Relaxed point defects in Se6Y4Na3S2Ag (P3m1)

Each is one defect in a periodic cell, named by the atoms that it adds and removes. Nearby atoms may have rearranged, and its site needn't be the most stable one. Unless it was free, the lattice is the bulk crystal's, which may come from another functional.

One S vacancy (Ag7Na21S13Se42Y28, charge +2), loosely relaxed in r2SCAN:
111
Lattice="2.0521 10.6632 0 10.2606 3.5544 0 4.1043 0 -27.4953" pbc="T T T"
Se 4.103 0.003 -27.427
Se 6.155 3.553 -27.431
Se 10.26 3.562 -27.431
Se 8.201 7.113 -27.43
Se 12.312 7.113 -27.431
Se 10.257 10.667 -27.429
Se 14.363 10.668 -27.43
Y 6.156 1.184 -25.908
Y 8.207 4.742 -25.914
Y 12.316 4.743 -25.91
Y 6.153 8.298 -25.908
Y 10.257 8.295 -25.914
Y 14.368 8.296 -25.913
Y 12.312 11.853 -25.913
Se 12.313 9.478 -24.253
Se 4.115 2.369 -24.233
Se 8.208 2.369 -24.242
Se 6.159 5.929 -24.241
Se 10.265 5.924 -24.243
Se 8.203 9.472 -24.232
Se 14.363 13.043 -24.233
Na 6.189 3.572 -22.552
Na 8.211 7.079 -22.551
Na 12.331 7.107 -22.587
Na 10.25 10.651 -22.589
Na 14.359 10.682 -22.588
Na 10.235 3.576 -22.55
Na 6.157 10.665 -22.523
Se 4.122 4.896 -20.551
Se 10.385 8.2 -20.554
Se 12.175 11.793 -20.554
Se 8.211 4.739 -20.457
Se 6.072 1.146 -20.373
Se 12.397 4.688 -20.378
Se 6.161 8.393 -20.379
Y 4.108 2.664 -19.065
Y 8.462 9.33 -19.067
Y 14.115 12.895 -19.065
Y 8.13 2.379 -18.866
Y 10.302 5.848 -18.862
Y 6.206 5.998 -18.868
Y 12.311 9.481 -18.835
S 10.282 3.499 -17.418
S 6.107 3.569 -17.422
S 8.249 7.147 -17.424
S 12.368 7.091 -17.42
S 4.1 7.168 -17.428
S 10.216 10.629 -17.427
Na 4.095 4.727 -15.587
Na 8.214 4.743 -15.579
Na 10.254 8.311 -15.584
Na 12.331 11.845 -15.586
Na 12.141 4.833 -15.489
Na 6.159 8.098 -15.487
Na 8.382 11.957 -15.488
S 4.106 2.352 -13.897
S 4.123 9.493 -13.896
S 8.192 9.492 -13.898
S 12.313 9.479 -13.863
S 8.233 2.382 -13.845
S 6.159 5.902 -13.845
S 10.245 5.94 -13.844
Y 6.159 3.547 -12.368
Y 10.27 3.559 -12.367
Y 4.099 7.108 -12.383
Y 8.208 7.115 -12.367
Y 12.318 7.117 -12.38
Y 6.159 10.665 -12.393
Y 10.268 10.659 -12.38
Se 2.064 1.191 -10.782
Se 4.106 4.736 -10.781
Se 8.212 4.738 -10.771
Se 6.152 8.297 -10.783
Se 10.264 8.297 -10.781
Se 8.213 11.839 -10.784
Se 12.32 11.849 -10.781
Na 4.106 2.369 -8.898
Na 6.159 5.923 -8.901
Na 10.26 5.925 -8.897
Na 4.108 9.485 -8.9
Na 8.203 9.478 -8.899
Na 12.317 9.479 -8.9
Na 10.267 13.028 -8.9
Se 2.052 3.556 -7.047
Se 6.16 3.555 -7.047
Se 10.261 3.558 -7.047
Se 4.106 7.109 -7.049
Se 8.208 7.109 -7.048
Se 6.158 10.664 -7.045
Se 10.261 10.661 -7.047
Y 2.054 1.185 -5.443
Y 4.108 4.738 -5.447
Y 8.209 4.738 -5.444
Y 6.157 8.293 -5.443
Y 10.262 8.291 -5.442
Y 8.211 11.849 -5.444
Y 12.315 11.848 -5.447
Se 4.107 2.369 -3.833
Se 2.057 5.922 -3.835
Se 6.159 5.921 -3.833
Se 10.262 5.918 -3.83
Se 4.108 9.476 -3.833
Se 8.213 9.479 -3.831
Se 10.266 13.031 -3.834
Ag 6.161 3.549 -2.468
Ag 10.269 3.542 -2.464
Ag 2.055 3.555 -2.467
Ag 4.108 7.105 -2.467
Ag 8.208 7.106 -2.468
Ag 6.158 10.661 -2.465
Ag 10.27 10.662 -2.466

One S vacancy (Ag7Na21S13Se42Y28, charge +1, atomic moments summing to 0.3 μB), relaxed in r2SCAN:
111
Lattice="2.0521 10.6632 0 10.2606 3.5544 0 4.1043 0 -27.4953" pbc="T T T"
Se 4.101 0.006 -27.416
Se 6.152 3.559 -27.417
Se 10.259 3.561 -27.417
Se 8.204 7.115 -27.416
Se 12.31 7.114 -27.416
Se 10.257 10.671 -27.416
Se 14.362 10.669 -27.415
Y 6.154 1.188 -25.883
Y 8.207 4.743 -25.887
Y 12.314 4.744 -25.884
Y 6.154 8.299 -25.883
Y 10.259 8.299 -25.887
Y 14.364 8.297 -25.884
Y 12.312 11.853 -25.885
Se 4.107 2.373 -24.229
Se 8.208 2.37 -24.232
Se 6.158 5.927 -24.231
Se 10.261 5.925 -24.233
Se 8.207 9.478 -24.231
Se 12.312 9.481 -24.235
Se 14.362 13.039 -24.231
Na 6.177 3.557 -22.478
Na 10.245 3.568 -22.474
Na 8.209 7.098 -22.481
Na 12.315 7.109 -22.498
Na 6.156 10.664 -22.466
Na 10.248 10.657 -22.497
Na 14.366 10.678 -22.5
Se 8.21 4.743 -20.477
Se 4.108 4.795 -20.517
Se 10.305 8.269 -20.511
Se 12.27 11.828 -20.515
Se 6.125 1.169 -20.442
Se 12.344 4.723 -20.45
Se 6.154 8.333 -20.444
Y 4.105 2.51 -18.976
Y 8.324 9.41 -18.972
Y 14.248 12.97 -18.972
Y 8.185 2.377 -18.883
Y 6.175 5.947 -18.883
Y 10.275 5.898 -18.877
Y 12.315 9.481 -18.868
S 6.139 3.548 -17.415
S 10.278 3.539 -17.411
S 4.107 7.138 -17.419
S 8.216 7.128 -17.415
S 12.339 7.098 -17.417
S 10.241 10.651 -17.423
Na 4.096 4.73 -15.639
Na 8.21 4.74 -15.635
Na 12.22 4.796 -15.586
Na 6.16 8.185 -15.591
Na 10.259 8.306 -15.638
Na 12.328 11.845 -15.639
Na 8.307 11.905 -15.592
S 4.107 2.361 -13.88
S 8.22 2.375 -13.855
S 6.157 5.916 -13.856
S 10.254 5.933 -13.855
S 4.115 9.487 -13.88
S 8.201 9.484 -13.879
S 12.314 9.48 -13.861
Y 6.16 3.551 -12.402
Y 10.267 3.558 -12.402
Y 4.105 7.109 -12.407
Y 8.207 7.111 -12.401
Y 12.317 7.112 -12.406
Y 6.16 10.664 -12.409
Y 10.266 10.663 -12.406
Se 2.06 1.185 -10.787
Se 4.108 4.737 -10.787
Se 8.212 4.737 -10.784
Se 6.158 8.294 -10.786
Se 10.263 8.294 -10.787
Se 8.212 11.845 -10.786
Se 12.319 11.849 -10.786
Na 4.106 2.372 -8.943
Na 6.161 5.923 -8.94
Na 10.263 5.921 -8.946
Na 4.11 9.484 -8.939
Na 8.208 9.478 -8.942
Na 12.316 9.478 -8.938
Na 10.268 13.027 -8.938
Se 2.053 3.554 -7.052
Se 6.16 3.555 -7.052
Se 10.263 3.556 -7.052
Se 4.107 7.109 -7.052
Se 8.211 7.108 -7.053
Se 6.159 10.664 -7.051
Se 10.262 10.661 -7.051
Y 4.107 4.737 -5.453
Y 8.212 4.739 -5.451
Y 6.161 8.293 -5.45
Y 8.211 11.847 -5.451
Y 12.316 11.847 -5.453
Y 2.055 1.185 -5.45
Y 10.263 8.291 -5.449
Se 4.109 2.368 -3.833
Se 2.058 5.922 -3.834
Se 6.161 5.92 -3.833
Se 10.264 5.92 -3.83
Se 4.109 9.476 -3.834
Se 8.214 9.478 -3.831
Se 10.267 13.03 -3.835
Ag 6.164 3.546 -2.453
Ag 10.269 3.541 -2.45
Ag 2.059 3.554 -2.452
Ag 4.111 7.104 -2.452
Ag 8.209 7.106 -2.452
Ag 6.158 10.659 -2.451
Ag 10.273 10.661 -2.45

One Se vacancy (Ag7Na21S14Se41Y28, charge +2), loosely relaxed in r2SCAN:
111
Lattice="2.0521 10.6632 0 10.2606 3.5544 0 4.1043 0 -27.4953" pbc="T T T"
Se 6.126 3.448 -27.398
Se 10.359 3.586 -27.401
Se 12.284 7.03 -27.39
Se 8.121 7.181 -27.401
Se 10.195 10.735 -27.395
Se 14.44 10.682 -27.397
Y 8.209 4.737 -25.938
Y 14.324 8.248 -25.879
Y 10.23 8.353 -25.887
Y 12.375 11.84 -25.88
Y 6.342 1.292 -25.634
Y 12.123 4.845 -25.642
Y 6.143 8.074 -25.642
Se 4.097 2.31 -24.276
Se 8.151 9.508 -24.279
Se 12.306 9.476 -24.255
Se 14.422 13.059 -24.279
Se 8.31 2.418 -24.183
Se 6.155 5.804 -24.18
Se 10.16 5.993 -24.178
Na 10.277 3.572 -22.251
Na 12.316 7.145 -22.285
Na 10.29 10.641 -22.287
Na 14.333 10.644 -22.287
Na 6.156 10.663 -22.286
Na 6.164 3.526 -22.248
Na 8.18 7.115 -22.248
Se 6.159 1.179 -20.495
Se 4.104 4.74 -20.49
Se 8.206 4.739 -20.486
Se 12.312 4.744 -20.497
Se 6.141 8.296 -20.496
Se 10.256 8.294 -20.492
Se 12.312 11.851 -20.494
Y 4.103 2.366 -18.858
Y 8.208 2.365 -18.854
Y 6.153 5.928 -18.855
Y 10.261 5.924 -18.853
Y 8.203 9.475 -18.857
Y 12.309 9.48 -18.858
Y 14.361 13.035 -18.855
S 6.155 3.555 -17.418
S 10.259 3.554 -17.414
S 4.099 7.108 -17.417
S 8.206 7.108 -17.413
S 12.315 7.112 -17.417
S 6.155 10.662 -17.416
S 10.259 10.658 -17.416
Na 4.104 4.738 -15.656
Na 8.205 4.743 -15.654
Na 12.317 4.739 -15.658
Na 6.154 8.294 -15.658
Na 10.263 8.292 -15.657
Na 12.307 11.848 -15.657
Na 8.21 11.852 -15.659
S 4.105 2.37 -13.872
S 8.205 2.37 -13.87
S 6.156 5.927 -13.87
S 10.262 5.926 -13.871
S 4.106 9.481 -13.873
S 8.207 9.481 -13.873
S 12.311 9.478 -13.873
Y 6.156 3.556 -12.443
Y 10.262 3.553 -12.447
Y 4.101 7.11 -12.445
Y 8.211 7.111 -12.443
Y 12.314 7.11 -12.444
Y 6.158 10.664 -12.442
Y 10.262 10.662 -12.442
Se 2.055 1.183 -10.797
Se 4.105 4.738 -10.801
Se 8.212 4.738 -10.8
Se 6.155 8.293 -10.798
Se 10.263 8.29 -10.799
Se 8.212 11.848 -10.798
Se 12.312 11.849 -10.797
Na 12.315 9.476 -9.05
Na 4.107 2.378 -9.045
Na 6.156 5.921 -9.048
Na 10.266 5.917 -9.042
Na 4.096 9.478 -9.04
Na 8.209 9.478 -9.047
Na 10.264 13.039 -9.043
Se 2.054 3.549 -7.06
Se 6.163 3.562 -7.056
Se 4.095 7.11 -7.06
Se 8.214 7.094 -7.068
Se 6.144 10.667 -7.065
Se 10.268 10.678 -7.066
Se 10.261 3.561 -7.033
Y 2.053 1.193 -5.48
Y 4.106 4.738 -5.492
Y 8.204 4.734 -5.481
Y 6.17 8.285 -5.516
Y 10.262 8.314 -5.518
Y 8.195 11.843 -5.512
Y 12.317 11.849 -5.484
Se 2.053 5.927 -3.852
Se 6.161 5.921 -3.852
Se 8.209 9.474 -3.86
Se 4.105 2.366 -3.847
Se 10.26 6.009 -3.803
Se 4.179 9.438 -3.8
Se 10.195 12.986 -3.797
Ag 10.26 3.557 -3.055
Ag 2.122 3.593 -2.445
Ag 6.098 3.595 -2.447
Ag 4.101 7.026 -2.448
Ag 8.138 7.141 -2.442
Ag 10.259 10.578 -2.446
Ag 6.226 10.698 -2.446

One Se vacancy (Ag7Na21S14Se41Y28, charge -1, atomic moments summing to 0.6 μB), relaxed in r2SCAN:
111
Lattice="2.0521 10.6632 0 10.2606 3.5544 0 4.1043 0 -27.4953" pbc="T T T"
Se 12.305 7.112 -27.473
Se 14.378 10.673 -27.452
Se 8.19 7.124 -27.444
Se 6.149 10.65 -27.445
Y 6.175 1.202 -25.979
Y 8.211 4.717 -25.981
Y 12.285 4.731 -25.959
Y 10.261 8.322 -25.956
Y 14.386 8.277 -25.967
Y 12.29 11.86 -25.981
Y 6.153 8.296 -25.891
Se 4.103 2.363 -24.311
Se 8.208 2.371 -24.296
Se 6.163 5.9 -24.286
Se 10.252 5.926 -24.306
Se 8.222 9.498 -24.28
Se 12.323 9.482 -24.31
Se 14.34 13.036 -24.28
Na 6.144 3.542 -22.5
Na 10.243 3.565 -22.498
Na 8.212 7.101 -22.508
Na 12.309 7.113 -22.517
Na 6.155 10.677 -22.508
Na 10.284 10.668 -22.509
Na 14.356 10.658 -22.508
Se 6.157 1.189 -20.506
Se 4.103 4.742 -20.508
Se 8.207 4.742 -20.504
Se 12.313 4.744 -20.507
Se 6.155 8.296 -20.508
Se 10.262 8.295 -20.507
Se 12.312 11.851 -20.505
Y 4.106 2.372 -18.904
Y 8.209 2.372 -18.902
Y 6.156 5.926 -18.904
Y 10.262 5.925 -18.903
Y 8.21 9.48 -18.907
Y 12.314 9.48 -18.904
Y 14.366 13.035 -18.905
S 6.158 3.556 -17.416
S 10.263 3.555 -17.417
S 4.105 7.11 -17.418
S 8.21 7.11 -17.419
S 12.316 7.109 -17.417
S 6.159 10.663 -17.42
S 10.262 10.663 -17.419
Na 4.104 4.739 -15.664
Na 8.204 4.746 -15.664
Na 12.324 4.737 -15.667
Na 6.153 8.296 -15.667
Na 10.267 8.293 -15.669
Na 12.307 11.848 -15.67
Na 8.213 11.854 -15.667
S 4.107 2.371 -13.826
S 8.21 2.371 -13.83
S 6.158 5.925 -13.83
S 10.265 5.927 -13.831
S 4.107 9.479 -13.831
S 8.211 9.481 -13.83
S 12.314 9.48 -13.828
Y 6.16 3.555 -12.377
Y 10.266 3.556 -12.382
Y 4.109 7.108 -12.38
Y 8.213 7.11 -12.382
Y 12.316 7.108 -12.377
Y 6.16 10.663 -12.378
Y 10.262 10.664 -12.38
Se 8.215 4.739 -10.752
Se 6.162 8.291 -10.751
Se 12.317 11.846 -10.751
Se 2.056 1.181 -10.746
Se 4.107 4.737 -10.747
Se 10.263 8.292 -10.749
Se 8.213 11.848 -10.748
Na 6.151 5.931 -8.852
Na 8.229 9.478 -8.851
Na 4.111 2.364 -8.831
Na 10.252 5.911 -8.848
Na 4.097 9.453 -8.843
Na 12.305 9.493 -8.841
Na 10.276 13.034 -8.842
Se 2.003 3.583 -7.003
Se 6.204 3.575 -7.009
Se 8.211 7.115 -6.964
Se 6.16 10.602 -6.998
Se 10.316 3.539 -6.937
Se 4.079 7.077 -6.939
Se 10.25 10.711 -6.946
Y 2.148 1.233 -5.38
Y 4.1 4.638 -5.394
Y 8.272 4.741 -5.362
Y 8.122 11.893 -5.377
Y 6.131 8.237 -5.345
Y 10.23 8.342 -5.333
Y 12.308 11.841 -5.278
Se 2.095 5.837 -3.718
Se 6.159 5.774 -3.735
Se 10.368 5.962 -3.743
Se 4.168 9.547 -3.72
Se 8.105 9.53 -3.73
Se 10.164 13.061 -3.739
Ag 2.707 3.153 -2.678
Ag 5.47 3.165 -2.664
Ag 6.158 11.426 -2.662
Ag 10.187 3.531 -2.487
Ag 8.214 7.082 -2.531
Ag 4.179 7.156 -2.488
Ag 10.296 10.624 -2.503
Se 2.057 3.553 -0.072
Se 6.149 3.553 -0.068
Se 6.152 10.67 -0.064

One Ag vacancy (Ag6Na21S14Se42Y28, charge -1), relaxed in r2SCAN:
111
Lattice="2.0521 10.6632 0 10.2606 3.5544 0 4.1043 0 -27.4953" pbc="T T T"
Se 10.258 10.667 -27.468
Se 4.096 0.003 -27.413
Se 6.158 3.562 -27.41
Se 10.262 3.566 -27.411
Se 8.2 7.113 -27.41
Se 12.316 7.105 -27.411
Se 14.366 10.661 -27.41
Y 6.206 1.158 -25.914
Y 8.215 4.748 -25.873
Y 12.314 4.742 -25.868
Y 6.15 8.299 -25.875
Y 14.367 8.286 -25.874
Y 10.26 8.354 -25.913
Y 12.262 11.822 -25.912
Se 4.118 2.36 -24.237
Se 8.209 2.38 -24.223
Se 6.157 5.925 -24.231
Se 10.263 5.938 -24.236
Se 8.2 9.474 -24.219
Se 12.323 9.474 -24.22
Se 14.356 13.028 -24.24
Na 6.157 3.55 -22.457
Na 10.263 3.558 -22.459
Na 8.209 7.105 -22.458
Na 12.315 7.108 -22.462
Na 6.151 10.664 -22.458
Na 10.262 10.665 -22.46
Na 14.368 10.672 -22.456
Se 6.157 1.19 -20.483
Se 4.103 4.742 -20.483
Se 8.207 4.739 -20.482
Se 12.31 4.74 -20.483
Se 6.153 8.297 -20.479
Se 10.26 8.295 -20.485
Se 12.313 11.849 -20.485
Y 4.103 2.369 -18.893
Y 8.212 2.367 -18.891
Y 6.155 5.925 -18.891
Y 10.261 5.925 -18.891
Y 8.212 9.481 -18.892
Y 12.311 9.482 -18.893
Y 14.361 13.033 -18.892
S 6.158 3.553 -17.408
S 10.261 3.555 -17.406
S 4.105 7.109 -17.405
S 8.209 7.109 -17.407
S 12.315 7.11 -17.408
S 6.156 10.659 -17.409
S 10.262 10.662 -17.404
Na 4.101 4.737 -15.682
Na 8.205 4.74 -15.685
Na 12.316 4.736 -15.686
Na 6.162 8.293 -15.684
Na 10.264 8.295 -15.684
Na 8.207 11.849 -15.685
Na 12.309 11.85 -15.682
S 4.104 2.369 -13.855
S 8.206 2.37 -13.856
S 6.158 5.922 -13.854
S 10.261 5.925 -13.856
S 4.105 9.481 -13.856
S 8.211 9.48 -13.855
S 12.31 9.479 -13.854
Y 6.158 3.553 -12.414
Y 10.261 3.554 -12.417
Y 4.106 7.109 -12.418
Y 8.211 7.109 -12.415
Y 12.313 7.108 -12.415
Y 6.159 10.662 -12.416
Y 10.261 10.664 -12.412
Se 2.052 1.181 -10.789
Se 4.106 4.737 -10.791
Se 8.211 4.737 -10.79
Se 6.159 8.291 -10.787
Se 10.264 8.291 -10.792
Se 8.206 11.848 -10.79
Se 12.316 11.846 -10.79
Na 4.091 2.374 -8.922
Na 6.158 5.922 -8.919
Na 10.259 5.926 -8.917
Na 4.102 9.47 -8.922
Na 8.217 9.48 -8.92
Na 12.317 9.476 -8.915
Na 10.262 13.022 -8.924
Se 6.157 10.66 -7.086
Se 2.042 3.561 -7.043
Se 6.157 3.557 -7.049
Se 10.252 3.552 -7.049
Se 4.104 7.094 -7.045
Se 8.212 7.105 -7.046
Se 10.272 10.665 -7.043
Y 2.063 1.182 -5.439
Y 4.097 4.708 -5.413
Y 8.208 4.735 -5.431
Y 6.149 8.297 -5.437
Y 10.246 8.313 -5.409
Y 8.206 11.835 -5.441
Y 12.339 11.849 -5.413
Se 4.11 2.331 -3.857
Se 4.132 9.491 -3.854
Se 8.181 9.488 -3.854
Se 2.059 5.919 -3.795
Se 6.159 5.909 -3.822
Se 10.258 5.926 -3.821
Se 10.271 13.03 -3.821
Ag 10.333 3.518 -2.453
Ag 8.199 7.181 -2.451
Ag 2.132 3.498 -2.447
Ag 6.094 3.493 -2.448
Ag 4.127 7.191 -2.448
Ag 10.188 10.611 -2.449

One Y vacancy (Ag7Na21S14Se42Y27, charge -3), relaxed in r2SCAN:
111
Lattice="2.0521 10.6632 0 10.2606 3.5544 0 4.1043 0 -27.4953" pbc="T T T"
Se 4.101 0.004 -27.39
Se 6.151 3.557 -27.388
Se 10.256 3.558 -27.389
Se 8.206 7.114 -27.387
Se 12.308 7.113 -27.388
Se 10.256 10.668 -27.385
Se 14.361 10.667 -27.387
Y 6.153 1.187 -25.836
Y 8.205 4.743 -25.836
Y 12.311 4.741 -25.839
Y 6.155 8.296 -25.837
Y 10.258 8.296 -25.834
Y 14.363 8.296 -25.835
Y 12.311 11.85 -25.833
Se 4.101 2.369 -24.218
Se 8.205 2.371 -24.217
Se 6.155 5.927 -24.214
Se 10.26 5.924 -24.213
Se 8.206 9.48 -24.214
Se 12.311 9.476 -24.215
Se 14.366 13.035 -24.217
Na 6.155 3.548 -22.332
Na 10.26 3.558 -22.327
Na 8.198 7.111 -22.329
Na 12.312 7.108 -22.331
Na 6.152 10.666 -22.33
Na 10.261 10.668 -22.334
Na 14.362 10.666 -22.331
Se 6.148 1.181 -20.508
Se 4.106 4.737 -20.525
Se 8.204 4.74 -20.529
Se 12.318 4.737 -20.509
Se 6.147 8.306 -20.507
Se 10.252 8.296 -20.527
Se 12.315 11.857 -20.523
Y 8.207 2.37 -18.865
Y 6.157 5.925 -18.865
Y 10.259 5.921 -18.863
Y 12.31 9.479 -18.888
Y 4.104 2.379 -18.844
Y 8.213 9.469 -18.843
Y 14.353 13.032 -18.843
S 6.168 3.561 -17.471
S 10.249 3.557 -17.47
S 4.096 7.096 -17.479
S 8.209 7.094 -17.469
S 12.307 7.124 -17.477
S 10.275 10.664 -17.476
S 6.156 10.663 -17.448
Na 4.108 4.844 -15.557
Na 10.353 8.24 -15.557
Na 12.225 11.798 -15.557
Na 8.208 4.74 -15.549
Na 12.439 4.66 -15.395
Na 6.166 8.443 -15.396
Na 8.08 11.779 -15.398
S 4.101 2.615 -13.996
S 3.902 9.356 -13.995
S 8.42 9.358 -13.993
S 8.167 2.37 -13.906
S 10.277 5.887 -13.905
S 6.181 5.958 -13.903
S 12.309 9.476 -13.849
Y 4.137 7.182 -12.452
Y 6.111 3.49 -12.443
Y 10.334 3.543 -12.448
Y 12.36 7.039 -12.448
Y 8.18 7.18 -12.443
Y 10.179 10.653 -12.448
Se 1.934 1.237 -10.756
Se 4.084 4.718 -10.78
Se 8.212 4.737 -10.844
Se 10.26 8.317 -10.782
Se 12.332 11.837 -10.778
Se 8.315 11.921 -10.753
Se 6.166 8.15 -10.749
Na 4.089 2.254 -9.263
Na 4.207 9.519 -9.265
Na 8.116 9.542 -9.268
Na 8.256 2.409 -9.14
Na 6.167 5.85 -9.14
Na 10.201 5.95 -9.145
Na 12.311 9.472 -9.128
Se 2.054 3.556 -7.016
Se 6.158 3.56 -7.01
Se 10.256 3.554 -7.014
Se 4.1 7.102 -7.018
Se 8.214 7.103 -7.014
Se 6.158 10.66 -7.025
Se 10.265 10.658 -7.016
Y 2.054 1.185 -5.489
Y 4.104 4.738 -5.477
Y 8.21 4.738 -5.468
Y 6.156 8.288 -5.492
Y 10.265 8.292 -5.477
Y 8.214 11.846 -5.491
Y 12.315 11.844 -5.48
Se 4.111 2.361 -3.817
Se 2.057 5.921 -3.805
Se 6.158 5.925 -3.809
Se 10.27 5.918 -3.807
Se 4.112 9.477 -3.818
Se 8.208 9.476 -3.816
Se 10.262 13.024 -3.809
Ag 10.268 3.537 -2.438
Ag 2.065 3.551 -2.435
Ag 6.158 3.552 -2.437
Ag 4.106 7.109 -2.434
Ag 8.212 7.106 -2.435
Ag 6.157 10.657 -2.43
Ag 10.264 10.653 -2.433

One Y vacancy (Ag7Na21S14Se42Y27, charge -2, atomic moments summing to 0.6 μB), relaxed in r2SCAN:
111
Lattice="2.0521 10.6632 0 10.2606 3.5544 0 4.1043 0 -27.4953" pbc="T T T"
Se 4.101 0.005 -27.39
Se 6.151 3.557 -27.388
Se 10.255 3.559 -27.39
Se 8.206 7.114 -27.388
Se 12.307 7.114 -27.388
Se 10.256 10.669 -27.388
Se 14.36 10.668 -27.388
Y 6.152 1.186 -25.836
Y 8.205 4.743 -25.836
Y 12.31 4.74 -25.84
Y 6.156 8.297 -25.837
Y 10.256 8.298 -25.835
Y 14.362 8.297 -25.835
Y 12.31 11.851 -25.834
Se 4.099 2.368 -24.215
Se 8.203 2.37 -24.215
Se 6.154 5.927 -24.211
Se 10.262 5.925 -24.213
Se 8.208 9.481 -24.211
Se 12.31 9.478 -24.213
Se 14.367 13.035 -24.214
Na 10.256 3.556 -22.351
Na 8.202 7.108 -22.353
Na 6.151 3.547 -22.349
Na 12.312 7.112 -22.349
Na 6.157 10.665 -22.347
Na 10.261 10.668 -22.349
Na 14.359 10.668 -22.349
Se 6.15 1.184 -20.495
Se 4.105 4.739 -20.51
Se 8.204 4.74 -20.513
Se 12.314 4.737 -20.501
Se 6.149 8.303 -20.498
Se 10.251 8.297 -20.513
Se 12.312 11.857 -20.509
Y 4.101 2.377 -18.856
Y 8.206 2.368 -18.869
Y 6.155 5.929 -18.871
Y 10.262 5.924 -18.87
Y 8.211 9.472 -18.856
Y 12.309 9.48 -18.887
Y 14.355 13.033 -18.856
S 6.166 3.56 -17.456
S 10.25 3.558 -17.452
S 4.097 7.103 -17.462
S 8.209 7.096 -17.452
S 12.308 7.121 -17.456
S 10.268 10.661 -17.456
S 6.155 10.662 -17.437
Na 8.205 4.737 -15.615
Na 4.106 4.82 -15.625
Na 10.317 8.252 -15.611
Na 12.244 11.812 -15.614
Na 12.426 4.66 -15.471
Na 6.157 8.435 -15.475
Na 8.081 11.791 -15.477
S 4.089 2.604 -13.991
S 3.912 9.363 -13.983
S 8.391 9.374 -13.971
S 8.168 2.371 -13.897
S 10.271 5.884 -13.886
S 6.177 5.971 -13.905
S 12.312 9.467 -13.857
Y 6.085 3.54 -12.518
Y 10.338 3.532 -12.456
Y 4.111 7.182 -12.481
Y 8.208 7.176 -12.482
Y 10.213 10.632 -12.492
Y 12.352 7.046 -12.447
Se 4.106 4.748 -10.786
Se 8.176 4.679 -10.814
Se 10.25 8.314 -10.787
Se 12.309 11.835 -10.777
Se 8.296 11.936 -10.758
Se 1.955 1.234 -10.747
Se 6.179 8.164 -10.748
Na 4.075 2.31 -9.16
Na 4.186 9.511 -9.185
Na 8.158 9.52 -9.156
Na 6.171 5.855 -9.053
Na 10.226 5.944 -9.087
Na 12.313 9.469 -9.074
Na 10.33 13.036 -9.027
Se 2.055 3.558 -7.025
Se 6.161 3.552 -7.024
Se 10.262 3.556 -7.024
Se 4.102 7.102 -7.031
Se 8.216 7.099 -7.027
Se 6.163 10.66 -7.039
Se 10.265 10.657 -7.026
Y 2.06 1.185 -5.479
Y 4.108 4.736 -5.469
Y 8.212 4.735 -5.46
Y 6.156 8.287 -5.483
Y 10.266 8.289 -5.468
Y 8.214 11.843 -5.475
Y 12.32 11.845 -5.471
Se 4.114 2.362 -3.823
Se 2.06 5.92 -3.816
Se 6.161 5.923 -3.818
Se 10.271 5.917 -3.817
Se 4.113 9.476 -3.826
Se 8.211 9.471 -3.825
Se 10.266 13.023 -3.818
Ag 10.268 3.537 -2.433
Ag 2.066 3.551 -2.43
Ag 6.163 3.551 -2.432
Ag 4.107 7.108 -2.429
Ag 8.216 7.102 -2.43
Ag 6.16 10.655 -2.428
Ag 10.265 10.651 -2.429
